Relaxed point defects in Hf2GeN (P63/mmc)

Each is one defect in a periodic cell, named by the atoms that it adds and removes. Nearby atoms may have rearranged, and its site needn't be the most stable one. Unless it was free, the lattice is the bulk crystal's, which may come from another functional.

One interstitial Be atom (BeGe18Hf36N18), relaxed in r2SCAN with the lattice free:
73
Lattice="4.8875 8.4655 0 4.8875 -8.4655 0 0 0 -13.2594" pbc="T T T"
N 0.002 -0.001 -13.256
N 3.248 0.008 -13.246
N 6.53 0.008 -13.246
N 1.633 2.806 -13.246
N 4.889 2.821 -13.236
N 8.145 2.806 -13.246
N 3.274 5.648 -13.246
N 6.504 5.648 -13.246
Hf 4.889 -4.675 -12.064
Hf 3.285 -1.897 -12.064
Hf 6.493 -1.897 -12.064
Hf 4.889 0.934 -12.011
Hf 3.255 3.764 -12.011
Hf 6.523 3.764 -12.011
Hf 1.609 0.927 -11.928
Hf 8.169 0.927 -11.928
Hf 4.889 6.608 -11.928
Ge 4.889 -6.294 -9.929
Ge 3.272 -3.757 -9.929
Ge 6.506 -3.757 -9.929
Ge 1.883 -1.087 -9.929
Ge 7.895 -1.087 -9.929
Ge 4.889 -0.955 -9.929
Be 0.002 -0.001 -9.929
Ge 3.306 1.907 -9.929
Ge 6.472 1.907 -9.929
Ge 4.889 4.648 -9.929
Hf 1.609 0.927 -7.929
Hf 8.169 0.927 -7.929
Hf 4.889 6.608 -7.929
Hf 4.889 -4.675 -7.793
Hf 3.285 -1.897 -7.793
Hf 6.493 -1.897 -7.793
Hf 4.889 0.934 -7.846
Hf 3.255 3.764 -7.846
Hf 6.523 3.764 -7.846
N 0.002 -0.001 -6.602
N 3.248 0.008 -6.611
N 6.53 0.008 -6.611
N 1.633 2.806 -6.611
N 4.889 2.821 -6.621
N 8.145 2.806 -6.611
N 3.274 5.648 -6.611
N 6.504 5.648 -6.611
N 4.889 -2.823 -6.537
Hf 4.889 -6.593 -5.384
Hf 1.624 -0.938 -5.384
Hf 8.154 -0.938 -5.384
Hf 3.259 1.88 -5.367
Hf 6.519 1.88 -5.367
Hf 4.889 4.703 -5.368
Hf 3.255 -3.766 -5.343
Hf 6.523 -3.766 -5.343
Hf 4.889 -0.936 -5.343
Ge 4.889 -4.749 -3.299
Ge 3.221 -1.86 -3.299
Ge 6.557 -1.86 -3.299
Ge 1.618 0.932 -3.299
Ge 8.16 0.932 -3.299
Ge 4.889 0.961 -3.299
Ge 3.279 3.751 -3.299
Ge 6.5 3.751 -3.299
Ge 4.889 6.598 -3.299
Hf 3.255 -3.766 -1.255
Hf 6.523 -3.766 -1.255
Hf 4.889 -0.936 -1.255
Hf 4.889 -6.593 -1.214
Hf 1.624 -0.938 -1.214
Hf 8.154 -0.938 -1.214
Hf 3.259 1.88 -1.23
Hf 6.519 1.88 -1.23
Hf 4.889 4.703 -1.23
N 4.889 -2.823 -0.061
